Relaxed structures from a DFT study of interstitial H near the interface of amorphous HfO2 on amorphous InGaZnO4

They can include metastable forms and reference structures, such as a clean host or a free molecule. Learned potentials proposed many of the starting structures, and made any amorphous part.

A periodic cell (Ga40HHf80In40O320Zn40, charge +1), relaxed in HSE06:
521
Lattice="11 11 0 -11 11 0 0 0 26.3517" pbc="T T T"
O -3.119 12.058 0.048
O -4.937 8.409 0.113
O 6.026 8.417 0.115
O 7.859 12.042 0.06
In -9.275 9.322 0.233
In 1.703 9.345 0.252
O 4.371 16.734 0.429
O -5.814 11.091 0.463
O 5.167 11.104 0.47
O 4.356 5.743 0.643
Ga 0.923 4.364 0.722
O -7.562 8.29 0.657
O 3.399 8.276 0.697
Ga 0.871 15.349 0.715
In -1.499 2.188 0.86
O -0.575 5.647 0.921
In -1.458 13.156 0.879
O -0.633 16.617 0.88
H 5.255 5.598 0.962
Zn -5.743 13.041 0.989
Zn 5.231 13.041 1.012
O 0.167 8.023 1.112
O 0.184 18.986 1.116
O -3.333 9.793 1.514
O 7.655 9.767 1.522
Zn -4.024 7.491 1.603
Zn 6.994 7.606 1.636
O -3.808 5.419 1.695
O -3.88 16.444 1.667
In -6.159 9.574 1.81
In 4.802 9.59 1.804
O -10.239 10.313 1.834
In -1.305 9.559 1.872
O 0.72 10.336 1.851
In -9.1 12.052 1.909
In 1.872 12.063 1.923
In -1.283 20.595 1.854
O 0.867 2.904 2.019
O 1.863 5.439 1.976
O 0.756 13.865 1.995
O 1.839 16.388 1.968
Zn -3.726 11.602 2.062
Zn 7.272 11.597 2.058
Ga -2.003 5.509 2.241
O -7.326 13.152 2.191
O 3.644 13.156 2.208
Ga -2.027 16.535 2.232
In 3.636 17.615 2.193
O -2.218 7.456 2.33
O -2.218 18.449 2.324
Ga 0.573 6.765 2.419
O -4.377 13.424 2.368
O 6.628 13.431 2.362
In 3.538 6.715 2.47
Ga 0.646 17.784 2.456
O -1.743 3.654 2.613
O 9.269 11.866 2.623
O -1.783 14.705 2.631
O -1.752 11.917 2.665
O -5.649 7.759 2.778
O 5.348 7.795 2.805
O 3.172 10.443 2.831
O -7.79 10.452 2.817
Zn 2.944 3.777 2.882
Zn 2.944 14.79 2.9
Zn 6.189 15.219 2.932
Zn -4.788 15.195 2.979
O 1.985 18.842 3.097
O 1.851 7.857 3.166
O -5.14 10.849 3.39
O 5.845 10.858 3.378
O 4.501 4.882 3.479
O 4.493 15.904 3.461
O -0.563 5.918 3.642
Ga -9.364 9.628 3.564
Ga 1.559 9.659 3.587
O -0.529 16.95 3.636
Zn -6.754 11.94 3.701
Zn 4.218 11.927 3.715
In 0.116 3.86 3.796
Zn -2.836 13.458 3.84
Zn 8.158 13.465 3.837
In 0.093 14.874 3.789
O -0.709 9.327 3.932
O -0.683 20.309 3.907
O -9.775 11.616 4.09
O 1.203 11.631 4.107
O -3.35 6.003 4.541
In -1.894 7.612 4.527
O -3.331 17.012 4.535
In -1.859 18.616 4.518
O 2.003 4.059 4.579
In -0.823 11.4 4.609
In 10.199 11.384 4.585
O 1.984 15.026 4.582
In -5.217 7.199 4.748
In 5.827 7.238 4.771
Ga -4.166 10.387 4.85
Ga 6.847 10.406 4.823
O 3.68 6.869 4.865
O 3.675 17.855 4.943
O -3.722 8.658 4.985
O 7.32 8.685 4.967
O -4.231 14.309 5.017
O 6.773 14.294 5.021
O -0.785 2.645 5.185
O -2.836 11.683 5.243
O 8.178 11.695 5.217
O -0.806 13.663 5.19
O -8.938 9.443 5.42
O 2.052 9.459 5.427
O -7.257 12.704 5.392
O 3.74 12.699 5.403
In 3.65 4.854 5.535
In 3.618 15.861 5.546
Ga -3.751 4.829 5.899
Ga -3.744 15.84 5.895
Ga -8.002 8.035 6.128
Ga 2.993 8.036 6.08
In -8.979 11.617 6.084
In 2.014 11.628 6.097
Zn -5.569 13.161 6.066
Zn 5.434 13.168 6.059
O -5.375 5.626 6.306
O 5.634 5.663 6.287
O -5.03 11.092 6.33
O 5.979 11.092 6.308
O -1.087 7.504 6.465
O -0.048 10.75 6.5
O -1.086 18.507 6.468
O -0.043 21.746 6.488
O -6.252 8.482 6.72
O 4.751 8.475 6.671
Zn 0.382 8.795 6.767
Zn 0.382 19.799 6.77
Ga -0.364 3.047 6.938
Ga -0.371 14.054 6.943
Ga -3.268 11.976 7.097
Ga 7.739 11.977 7.08
O 1.83 7.412 7.332
O 0.068 4.76 7.423
O -2.677 4.894 7.399
Ga 4.874 10.147 7.444
O 0.062 15.766 7.431
O -2.682 15.903 7.4
O 1.815 18.434 7.377
O 3.314 4.527 7.548
Ga -6.131 10.15 7.474
O 1 1.919 7.594
Ga -1.242 6.088 7.582
O 0.996 12.926 7.595
O 3.285 15.518 7.562
Ga -1.244 17.095 7.588
Zn -5.463 6.971 7.733
Zn 5.527 6.983 7.74
O -7.875 10.709 7.7
O 3.133 10.701 7.693
O 6.475 13.246 7.695
O -4.527 13.257 7.697
O -1.806 2.168 7.761
O -1.809 13.17 7.769
Zn 1.747 5.604 8.068
O -2.554 10.594 8.079
O 8.45 10.591 8.06
Zn 1.737 16.616 8.091
In -0.614 11.379 8.436
In 10.385 11.38 8.428
O -3.831 7.292 8.697
O 7.164 7.299 8.693
O 0.592 9.516 8.826
O 0.583 20.53 8.834
In -3.206 3.455 8.927
In -3.206 14.462 8.928
O -5.26 10.416 9.039
O 5.74 10.406 9.011
Zn 2.021 2.252 9.162
Ga 2.369 9.996 9.249
Zn 2.022 13.267 9.159
Ga 4.197 4.537 9.256
O 4.495 6.441 9.263
O -0.764 6.658 9.328
In -3.455 9.198 9.272
In 7.544 9.207 9.266
Ga -8.637 9.994 9.254
Ga 4.195 15.535 9.254
O 4.497 17.435 9.264
O -0.769 17.664 9.334
Zn 5.495 12.381 9.443
Zn -5.508 12.393 9.454
O -7.074 13.688 9.543
O 3.93 13.686 9.542
O -7.38 8.903 10.012
O 3.617 8.902 10.015
O -4.904 15.489 9.996
O 6.1 15.483 9.996
O 2.388 5.391 10.096
Ga -0.113 8.317 10.062
O 2.385 16.396 10.108
Ga -0.117 19.325 10.065
O -8.858 11.465 10.277
O 2.137 11.47 10.265
O -3.833 12.963 10.284
O 7.166 12.956 10.284
O -0.916 11.9 10.393
O 10.084 11.9 10.389
In -4.685 6.6 10.549
Ga 3.141 7.131 10.546
Ga 3.144 18.134 10.547
O -2.01 3.958 10.615
In 6.314 6.607 10.55
O -1.734 9.011 10.594
O -2.014 14.964 10.618
O -1.741 20.017 10.594
Ga -1.393 5.684 10.784
Ga -1.394 16.688 10.79
O 1.349 2.75 10.945
O 1.351 13.753 10.944
O 1.376 7.886 11.068
O -4.531 8.778 11.086
O 6.467 8.781 11.082
Ga -6.1 9.839 11.109
Ga 4.894 9.83 11.116
O 1.375 18.895 11.068
O -5.981 11.667 11.298
O 5.014 11.656 11.283
In -2.679 11.687 11.372
In 8.326 11.686 11.376
Ga 1.691 4.407 11.623
O -2.84 6.433 11.611
Zn -10.364 11.61 11.553
Zn 0.64 11.614 11.553
In -7.629 12.847 11.57
In 3.373 12.846 11.563
Ga 1.692 15.407 11.632
O -2.843 17.438 11.614
Zn -4.221 14.373 11.696
Zn 6.778 14.369 11.694
O -0.014 5.205 11.901
O -6.466 6.731 11.871
O 4.531 6.731 11.867
O -0.018 16.203 11.905
O 3.473 3.92 12.149
O 3.476 14.916 12.15
In -1.143 3.249 12.481
In -2.426 8.448 12.534
In -1.145 14.249 12.482
In -2.424 19.452 12.536
O 0.294 9.953 12.566
O 0.282 20.95 12.567
O -6.77 9.416 12.792
O 4.231 9.415 12.802
Ga 4.451 5.225 12.888
O -3.071 13.178 12.894
O 7.929 13.179 12.896
Ga 4.453 16.221 12.888
Ga 1.04 8.322 12.955
O -2.913 10.512 13.007
O 8.085 10.513 13.013
Ga 1.037 19.322 12.954
O -0.23 1.568 13.189
O -0.227 12.57 13.189
O -4.825 15.535 13.154
O 6.176 15.532 13.153
O -0.623 7.485 13.35
O -8.366 12.026 13.321
O 2.637 12.028 13.317
O -0.625 18.483 13.35
O 1.996 17.701 13.448
O 1.999 6.704 13.45
Zn -5.477 8.27 13.502
Zn 5.528 8.279 13.517
O 1.151 3.918 13.593
O 1.155 14.92 13.593
Zn -3.253 5.804 13.72
Zn -3.252 16.807 13.723
O -3.773 7.642 13.834
O 7.23 7.646 13.838
Zn -0.724 10.727 13.947
O -1.618 4.616 13.994
Zn 10.274 10.727 13.953
O -1.62 15.615 13.997
Hf 0.22 5.731 14.127
Zn -7.744 10.327 14.143
Zn 3.253 10.332 14.148
Hf 0.218 16.73 14.129
Hf 1.423 2.124 14.464
Hf 1.427 13.125 14.464
Hf -3.576 11.975 14.628
Hf 7.426 11.977 14.633
O 4.253 5.523 14.714
O 1.84 8.857 14.747
O 4.251 16.519 14.714
O 1.838 19.856 14.742
O -5.343 13.265 15.081
O 5.659 13.265 15.084
Hf 2.983 7.146 15.266
O -6.287 8.206 15.333
O 4.715 8.21 15.343
Hf 2.981 18.143 15.263
O -2.034 10.894 15.382
O 8.966 10.894 15.39
Hf -5.335 15.244 15.399
Hf 5.665 15.244 15.403
O -10.337 11.316 15.518
O 0.667 11.318 15.514
O -3.658 5.198 15.677
O -4.91 10.833 15.721
O 6.093 10.834 15.726
O -2.561 13.362 15.718
O 8.442 13.361 15.724
O -3.66 16.201 15.682
O 1.646 5.672 15.825
O -8.127 13.616 15.844
O 2.874 13.618 15.847
O 1.641 16.673 15.824
O 0.1 2.79 15.942
O -0.796 6.012 15.915
O 0.1 13.792 15.938
O -0.8 17.012 15.917
O -7.656 10.738 16.053
O 3.346 10.743 16.057
Hf -1.817 4.275 16.198
Hf -1.817 15.273 16.201
Hf -6.479 12.258 16.519
Hf 4.524 12.264 16.526
Hf -0.996 1.157 16.58
Hf -0.996 12.158 16.57
Hf -9.689 9.732 16.71
Hf 1.312 9.736 16.713
Hf -5.156 9.035 16.778
Hf 5.844 9.042 16.786
O -3.483 8.042 16.942
O 7.515 8.039 16.952
O 2.404 7.856 17.141
O -0.189 8.255 17.141
O 2.403 18.856 17.137
O -0.192 19.257 17.142
O -5.613 15.293 17.338
O 5.39 15.287 17.341
Hf 0.601 6.405 17.445
Hf 0.599 17.406 17.445
Hf 1.761 3.345 17.478
Hf 1.76 14.344 17.481
O -0.117 4.337 17.658
O -0.12 15.335 17.658
O -0.519 10.601 17.814
O 10.475 10.599 17.824
O -5.901 7.411 17.921
O 5.098 7.413 17.925
O -2.688 4.619 17.968
O -5.152 12.465 18.037
O 5.849 12.47 18.043
O -2.69 15.623 17.973
Hf -1.953 8.745 18.142
Hf -1.952 19.752 18.148
Hf -4.251 6.107 18.163
Hf -4.245 17.116 18.154
O -1.662 1.976 18.311
O -1.661 12.977 18.298
O -7.527 13.275 18.254
O 3.474 13.28 18.259
O -8.743 10.253 18.35
O 2.26 10.251 18.355
O -5.897 9.919 18.518
O 5.099 9.924 18.522
O 2.103 5.142 18.554
O -3.037 10.393 18.559
O 7.96 10.396 18.568
O 2.099 16.142 18.552
O 1.035 1.971 18.654
O 1.039 12.969 18.659
Hf -7.455 8.496 19.012
Hf 3.543 8.499 19.01
Hf -5.78 14.209 19.133
O -2.866 7.178 19.208
Hf 5.217 14.213 19.151
O -2.874 18.185 19.217
Hf -1.171 3.773 19.309
O -0.402 6.125 19.335
Hf -1.174 14.774 19.309
O -0.413 17.125 19.332
Hf -1.326 11.407 19.636
Hf 9.669 11.412 19.648
O -5.157 5.287 19.707
O 1.676 7.762 19.702
Hf -4.686 11.242 19.736
Hf 6.311 11.253 19.745
Hf -8.448 11.834 19.669
Hf 2.563 11.837 19.674
O -5.146 16.289 19.709
O 1.669 18.764 19.691
O -1.006 8.948 19.974
O -1.019 19.95 19.984
O -4.164 13.501 20.163
O 6.836 13.5 20.172
Hf 1.383 5.76 20.376
O -6.445 12.262 20.365
O 4.557 12.269 20.37
Hf 1.376 16.758 20.373
O -2.355 4.77 20.555
O -8.011 9.916 20.615
O 2.993 9.916 20.62
O -10.48 11.166 20.613
O 0.522 11.165 20.617
O -2.351 15.773 20.57
O 0.429 4.024 20.726
O -6.739 7.596 20.665
O 4.272 7.595 20.664
O -1.289 13.183 20.743
O 0.425 15.021 20.726
O -1.299 2.193 20.769
O -6.83 14.824 20.766
O 4.172 14.827 20.793
Hf -1.733 6.682 20.921
O -2.892 11.159 20.913
O 8.104 11.167 20.925
Hf -1.744 17.69 20.924
Hf 0.802 9.113 21.045
Hf 0.807 20.117 21.032
O -5.015 9.921 21.443
O 5.987 9.92 21.444
O -8.728 12.99 21.374
O 2.279 12.99 21.375
Hf 4.676 5.714 21.555
Hf 4.67 16.718 21.596
Hf -3.482 3.547 21.738
Hf -3.499 14.551 21.728
O 0.178 7.017 21.766
O 0.162 18.025 21.752
Hf 0.386 2.23 21.872
O -3.087 7.822 21.862
Hf 0.39 13.208 21.852
O -3.1 18.82 21.887
O 2.559 5.919 21.994
O 2.543 16.928 21.985
Hf -6.814 9.215 22.248
Hf 4.185 9.23 22.24
O -4.487 5.211 22.29
Hf -6.873 13.299 22.282
Hf 4.124 13.332 22.313
O -4.508 16.216 22.309
Hf -3.102 9.772 22.384
Hf 7.901 9.782 22.396
O 2.092 8.665 22.609
O -0.927 9.549 22.571
O 2.079 19.684 22.605
O -0.94 20.562 22.583
O -6.979 11.223 22.841
O 4.028 11.222 22.842
O -2.036 5.651 22.872
O -4.846 13.418 22.874
O 6.153 13.42 22.882
O -2.065 16.66 22.899
O -5.909 7.382 23.092
O 5.078 7.387 23.117
O 4.145 4.268 23.163
O -2.298 13.896 23.214
O 4.149 15.285 23.212
O -2.318 2.922 23.272
Hf 1.533 17.962 23.447
O 0.617 0.823 23.463
O 0.387 3.389 23.528
Hf 1.559 6.941 23.455
O 0.611 11.814 23.454
O 0.407 14.38 23.508
Hf -3.747 6.723 23.56
Hf -3.784 17.738 23.567
O -2.49 11.121 23.998
O 8.5 11.119 24.017
O -3.744 8.759 24.11
O 7.232 8.771 24.119
O -7.713 13.147 24.294
O 3.258 13.115 24.294
Hf -1.263 15.384 24.291
Hf -1.307 4.425 24.352
Hf -0.605 10.416 24.364
Hf 10.396 10.429 24.373
O -7.025 9.269 24.499
O 3.95 9.276 24.509
O 0.11 6.026 24.598
O -4.88 11.303 24.563
O 6.109 11.312 24.574
Hf -3.682 12.973 24.554
Hf 7.293 12.996 24.581
O 0.077 17.031 24.589
O 2.958 17.345 24.695
O 2.978 6.308 24.773
O -5.097 5.846 24.895
O 0.626 8.639 24.892
Hf -6.875 11.24 24.866
Hf 4.115 11.258 24.866
O 0.608 19.64 24.896
Hf 1.2 2.082 25.01
O 5.819 5.83 24.968
Hf 1.206 13.057 25.005
Hf 4.035 4.29 25.085
Hf 3.997 15.367 25.175
O -2.491 6.322 25.267
Hf -6.413 7.427 25.316
Hf 4.547 7.483 25.31
O -2.57 17.383 25.302
O -2.737 3.575 25.645
O -2.706 14.569 25.568
O -5.418 14.072 25.713
O 5.565 14.08 25.736
Hf -0.841 7.291 25.847
Hf -3.724 10.021 25.781
Hf 7.271 10.03 25.781
O -0.23 0.847 25.913
O -1.705 9.246 25.864
O -0.215 11.813 25.911
O -0.244 14.345 25.925
Hf -0.858 18.279 25.864
O -1.701 20.261 25.891
O -0.231 3.377 25.956
O 2.29 3.711 25.991
O 2.259 14.694 26.004
O -8.631 11.394 26.097
O 2.369 11.391 26.117
Zn -4.137 4.817 26.244
Zn -3.918 15.91 26.156
